Relaxed structures: HfTi3P2

In HfTi3P2, every Ti atom was replaced by Zr, Nb or Ta. Each began in the structure of HfTi3P2, and the atoms and the lattice relaxed within its symmetry.

HfTi3P2 (I4mm), relaxed in BLYP (VASP):
{"group": "I4mm", "cell": {"a": 3.683, "c": 14.296}, "sites": [["Hf", "2a", 0, 0, 0.9989], ["P", "2a", 0, 0, 0.1843], ["P", "2a", 0, 0, 0.4519], ["Ti", "2a", 0, 0, 0.6405], ["Ti", "4b", 0, 0.5, 0.316]]}

HfZr3P2 (I4mm), relaxed in PBEsol (our DFT code):
{"group": "I4mm", "cell": {"a": 3.818, "c": 14.607}, "sites": [["Hf", "2a", 0, 0, 0.9976], ["P", "2a", 0, 0, 0.1798], ["P", "2a", 0, 0, 0.4558], ["Zr", "2a", 0, 0, 0.638], ["Zr", "4b", 0, 0.5, 0.3182]]}

HfZr3P2 (I4mm), relaxed in BLYP (VASP):
{"group": "I4mm", "cell": {"a": 3.93, "c": 14.937}, "sites": [["Hf", "2a", 0, 0, 0.9972], ["P", "2a", 0, 0, 0.1781], ["P", "2a", 0, 0, 0.4574], ["Zr", "2a", 0, 0, 0.6383], ["Zr", "4b", 0, 0.5, 0.3183]]}

HfZr3P2 (I4mm), relaxed in r2SCAN+SOC (our DFT code):
{"group": "I4mm", "cell": {"a": 3.855, "c": 14.753}, "sites": [["Hf", "2a", 0, 0, 0.9979], ["P", "2a", 0, 0, 0.1794], ["P", "2a", 0, 0, 0.456], ["Zr", "2a", 0, 0, 0.6377], ["Zr", "4b", 0, 0.5, 0.3183]]}

HfNb3P2 (I4mm), relaxed in PBEsol (our DFT code):
{"group": "I4mm", "cell": {"a": 3.728, "c": 13.864}, "sites": [["Hf", "2a", 0, 0, 0.9962], ["Nb", "2a", 0, 0, 0.6423], ["Nb", "4b", 0, 0.5, 0.3167], ["P", "2a", 0, 0, 0.1804], ["P", "2a", 0, 0, 0.4553]]}

HfNb3P2 (I4mm), relaxed in r2SCAN+SOC (our DFT code):
{"group": "I4mm", "cell": {"a": 3.762, "c": 13.941}, "sites": [["Hf", "2a", 0, 0, 0.9961], ["Nb", "2a", 0, 0, 0.6429], ["Nb", "4b", 0, 0.5, 0.3166], ["P", "2a", 0, 0, 0.1798], ["P", "2a", 0, 0, 0.4556]]}

HfTa3P2 (I4mm), unstable to distortion according to a learned potential, relaxed in PBEsol (our DFT code):
{"group": "I4mm", "cell": {"a": 3.749, "c": 13.735}, "sites": [["Hf", "2a", 0, 0, 0.9954], ["P", "2a", 0, 0, 0.1806], ["P", "2a", 0, 0, 0.4551], ["Ta", "2a", 0, 0, 0.6433], ["Ta", "4b", 0, 0.5, 0.3166]]}

HfTa3P2 (I4mm), unstable to distortion according to a learned potential, relaxed in r2SCAN+SOC (our DFT code):
{"group": "I4mm", "cell": {"a": 3.777, "c": 13.76}, "sites": [["Hf", "2a", 0, 0, 0.9951], ["P", "2a", 0, 0, 0.1804], ["P", "2a", 0, 0, 0.4549], ["Ta", "2a", 0, 0, 0.6441], ["Ta", "4b", 0, 0.5, 0.3165]]}

HfZr3P2 (I4mm), held on the lattice of HfTi3P2, relaxed in r2SCAN (our DFT code):
{"group": "I4mm", "cell": {"a": 3.622, "c": 14.074}, "sites": [["Hf", "2a", 0, 0, 0.9981], ["P", "2a", 0, 0, 0.1784], ["P", "2a", 0, 0, 0.4572], ["Zr", "2a", 0, 0, 0.6377], ["Zr", "4b", 0, 0.5, 0.3181]]}

HfZr3P2 (I4mm), held on the lattice of HfTi3P2, relaxed in PBEsol (our DFT code):
{"group": "I4mm", "cell": {"a": 3.589, "c": 13.978}, "sites": [["Hf", "2a", 0, 0, 0.9981], ["P", "2a", 0, 0, 0.1787], ["P", "2a", 0, 0, 0.457], ["Zr", "2a", 0, 0, 0.6377], ["Zr", "4b", 0, 0.5, 0.3181]]}

HfZr3P2 (I4mm), held on the lattice of HfTi3P2, relaxed in r2SCAN+SOC (our DFT code):
{"group": "I4mm", "cell": {"a": 3.622, "c": 14.069}, "sites": [["Hf", "2a", 0, 0, 0.9981], ["P", "2a", 0, 0, 0.1783], ["P", "2a", 0, 0, 0.4572], ["Zr", "2a", 0, 0, 0.6377], ["Zr", "4b", 0, 0.5, 0.3181]]}
